Relaxed crystal structures

LiRhZnSi (F-43m), relaxed in r2SCAN:
{"group": "F-43m", "cell": {"a": 5.883}, "sites": [["Rh", "4a", 0, 0, 0], ["Li", "4b", 0.5, 0.5, 0.5], ["Si", "4c", 0.25, 0.25, 0.25], ["Zn", "4d", 0.75, 0.75, 0.75]]}

LiNiCuSi (F-43m), relaxed in r2SCAN:
{"group": "F-43m", "cell": {"a": 5.586}, "sites": [["Si", "4a", 0, 0, 0], ["Li", "4b", 0.5, 0.5, 0.5], ["Ni", "4c", 0.25, 0.25, 0.25], ["Cu", "4d", 0.75, 0.75, 0.75]]}

TaAlSi (Fdd2), relaxed in r2SCAN:
{"group": "Fdd2", "cell": {"a": 4.964, "b": 8.835, "c": 8.396}, "sites": [["Ta", "8a", 0, 0, 0], ["Si", "8a", 0, 0, 0.3321], ["Al", "8a", 0, 0, 0.659]]}

Li2Rh2ZnAl2Si (P-4m2), relaxed in r2SCAN:
{"group": "P-4m2", "cell": {"a": 4.218, "c": 5.88}, "sites": [["Si", "1a", 0, 0, 0], ["Zn", "1b", 0.5, 0.5, 0], ["Al", "1c", 0.5, 0.5, 0.5], ["Al", "1d", 0, 0, 0.5], ["Rh", "2g", 0, 0.5, 0.2458], ["Li", "2g", 0, 0.5, 0.7633]]}

UAl2Si (P4/mmm), relaxed in r2SCAN:
{"group": "P4/mmm", "cell": {"a": 4.121, "c": 4.304}, "sites": [["U", "1a", 0, 0, 0], ["Si", "1c", 0.5, 0.5, 0], ["Al", "2e", 0, 0.5, 0.5]]}

TiSi2 (P6222), relaxed in r2SCAN:
{"group": "P6_222", "cell": {"a": 4.708, "c": 6.555}, "sites": [["Ti", "3d", 0.5, 0, 0.5], ["Si", "6j", 0.1615, 0.323, 0.5]]}

TiSi2 (Cmcm), relaxed in HSEsol:
{"group": "Cmcm", "cell": {"a": 3.497, "b": 13.307, "c": 3.537}, "sites": [["Ti", "4c", 0, 0.1026, 0.25], ["Si", "4c", 0, 0.4401, 0.25], ["Si", "4c", 0, 0.7502, 0.25]]}

TiSi2 (I41/amd), relaxed in r2SCAN:
{"group": "I4_1/amd", "origin": 1, "cell": {"a": 3.548, "c": 26.967}, "sites": [["Ti", "8e", 0, 0, 0.1764], ["Si", "8e", 0, 0, 0.3456], ["Si", "4a", 0, 0, 0], ["Si", "4b", 0, 0, 0.5]]}

TiSi2 (I4/mmm), relaxed in r2SCAN:
{"group": "I4/mmm", "cell": {"a": 3.181, "c": 8.347}, "sites": [["Ti", "2a", 0, 0, 0], ["Si", "4e", 0, 0, 0.3264]]}

TiSi2 (Immm), relaxed in r2SCAN:
{"group": "Immm", "cell": {"a": 2.94, "b": 3.398, "c": 8.366}, "sites": [["Ti", "2a", 0, 0, 0], ["Si", "4i", 0, 0, 0.3289]]}
